Relaxed structures from a DFT study of SiHMe3 adsorbed on Mo(110), with half a layer of O in threefold hollows (2×1)

They can include metastable forms and reference structures, such as a clean host or a free molecule. Learned potentials proposed many of the starting structures, and made any amorphous part.

A slab (C3H10Mo64O8Si), relaxed in rev-vdW-DF2 with the first 32 atoms held:
86
Lattice="10.9054 0 0 -3.6351 10.2817 0 0 0 29.0377" pbc="T T F"
Mo 0.909 1.286 5.007
Mo 3.635 1.286 5.007
Mo 6.361 1.286 5.007
Mo 9.088 1.286 5.007
Mo 0 3.856 5.007
Mo 2.727 3.856 5.007
Mo 5.453 3.856 5.007
Mo 8.179 3.856 5.007
Mo -0.909 6.426 5.007
Mo 1.817 6.426 5.007
Mo 4.544 6.426 5.007
Mo 7.27 6.426 5.007
Mo -1.817 8.997 5.007
Mo 0.909 8.997 5.007
Mo 3.635 8.997 5.007
Mo 6.361 8.997 5.007
Mo 0 0 7.232
Mo 2.727 0 7.232
Mo 5.453 0 7.232
Mo 8.179 0 7.232
Mo -0.909 2.57 7.232
Mo 1.817 2.57 7.232
Mo 4.544 2.57 7.232
Mo 7.27 2.57 7.232
Mo -1.817 5.141 7.232
Mo 0.909 5.141 7.232
Mo 3.635 5.141 7.232
Mo 6.361 5.141 7.232
Mo -2.727 7.711 7.232
Mo 0 7.711 7.232
Mo 2.727 7.711 7.232
Mo 5.453 7.711 7.232
Mo 3.617 1.298 9.447
Mo 9.07 1.3 9.432
Mo 8.157 3.876 9.44
Mo 1.798 6.442 9.432
Mo 7.246 6.445 9.443
Mo 0.893 9.014 9.447
Mo 6.345 9.017 9.434
Mo 0.904 1.29 9.487
Mo 6.352 1.293 9.494
Mo -0.01 3.865 9.489
Mo 2.711 3.869 9.455
Mo 5.445 3.866 9.502
Mo -0.914 6.433 9.492
Mo 4.542 6.432 9.502
Mo -1.826 9.005 9.499
Mo 3.628 9.001 9.49
Mo 10.799 0.115 11.636
Mo 9.887 2.665 11.639
Mo 8.953 5.244 11.648
Mo 2.623 7.78 11.643
Mo 5.334 0.102 11.653
Mo 1.794 2.535 11.707
Mo 7.28 2.548 11.692
Mo 4.451 2.63 11.663
Mo 0.907 5.128 11.698
Mo 6.375 5.121 11.72
Mo 3.483 5.263 11.656
Mo 0.002 7.692 11.701
Mo 5.442 7.678 11.678
Mo 8.059 7.801 11.655
Mo 4.561 10.25 11.696
Mo -0.898 10.257 11.715
O 6.791 0.913 12.831
O 0.392 3.494 12.845
O 5.902 3.47 12.84
H 3.225 3.562 12.771
O -0.51 6.055 12.836
O -1.421 8.62 12.843
O 4.05 8.629 12.835
O 1.309 0.89 12.858
O 5.042 6.04 13.097
Si 4.987 6.187 14.826
H 2.532 5.753 14.899
H 7.162 7.407 14.929
H 2.87 7.508 14.899
H 5.791 8.551 14.891
H 4.918 3.739 15.309
H 6.59 4.336 15.329
C 3.209 6.534 15.281
C 6.136 7.586 15.288
C 5.554 4.587 15.598
H 3.108 6.547 16.378
H 6.184 7.67 16.386
H 5.503 4.699 16.694

A slab (C3H10Mo64O8Si), relaxed in vdW-DF2 with the first 32 atoms held:
86
Lattice="11.1831 0 0 -3.7277 10.5435 0 0 0 29.7772" pbc="T T F"
Mo 0.932 1.318 5.134
Mo 3.727 1.318 5.134
Mo 6.523 1.318 5.134
Mo 9.319 1.318 5.134
Mo 0 3.954 5.134
Mo 2.796 3.954 5.134
Mo 5.592 3.954 5.134
Mo 8.387 3.954 5.134
Mo -0.932 6.59 5.134
Mo 1.864 6.59 5.134
Mo 4.66 6.59 5.134
Mo 7.456 6.59 5.134
Mo -1.864 9.226 5.134
Mo 0.932 9.226 5.134
Mo 3.727 9.226 5.134
Mo 6.523 9.226 5.134
Mo 0 0 7.417
Mo 2.796 0 7.417
Mo 5.592 0 7.417
Mo 8.387 0 7.417
Mo -0.932 2.636 7.417
Mo 1.864 2.636 7.417
Mo 4.66 2.636 7.417
Mo 7.456 2.636 7.417
Mo -1.864 5.272 7.417
Mo 0.932 5.272 7.417
Mo 3.727 5.272 7.417
Mo 6.523 5.272 7.417
Mo -2.796 7.907 7.417
Mo 0 7.907 7.417
Mo 2.796 7.907 7.417
Mo 5.592 7.907 7.417
Mo 0.931 1.323 9.732
Mo 3.71 1.33 9.686
Mo 6.517 1.326 9.737
Mo 9.301 1.332 9.672
Mo -0.008 3.962 9.73
Mo 2.781 3.97 9.699
Mo 5.585 3.965 9.747
Mo 8.364 3.975 9.681
Mo -0.933 6.597 9.732
Mo 1.843 6.606 9.671
Mo 7.429 6.61 9.683
Mo -1.869 9.234 9.742
Mo 0.919 9.245 9.691
Mo 3.724 9.229 9.734
Mo 6.507 9.248 9.673
Mo 4.662 6.596 9.756
Mo 11.058 0.115 11.932
Mo 10.126 2.727 11.934
Mo 9.162 5.376 11.942
Mo 2.683 7.962 11.942
Mo 5.453 0.113 11.952
Mo 1.856 2.582 12.009
Mo 7.484 2.599 11.991
Mo 4.552 2.684 11.962
Mo 0.944 5.247 11.997
Mo 6.556 5.244 12.028
Mo 3.542 5.395 11.961
Mo 0.022 7.875 12
Mo 5.603 7.86 11.984
Mo 8.252 7.997 11.953
Mo -0.903 10.505 12.021
Mo 4.695 10.497 12
O 6.966 0.923 13.129
O 6.057 3.546 13.134
O 0.398 3.569 13.138
H 3.333 3.65 13.077
O -0.525 6.195 13.13
O -1.459 8.824 13.14
O 4.15 8.834 13.134
O 1.336 0.898 13.157
O 5.186 6.189 13.449
Si 5.129 6.31 15.188
H 2.655 5.915 15.309
H 3.018 7.652 15.294
H 5.957 8.672 15.316
H 7.315 7.532 15.353
H 5.042 3.851 15.655
H 6.708 4.426 15.684
C 3.347 6.682 15.672
C 6.29 7.704 15.697
C 5.682 4.684 15.952
H 3.264 6.7 16.764
H 6.321 7.769 16.79
H 5.63 4.78 17.042
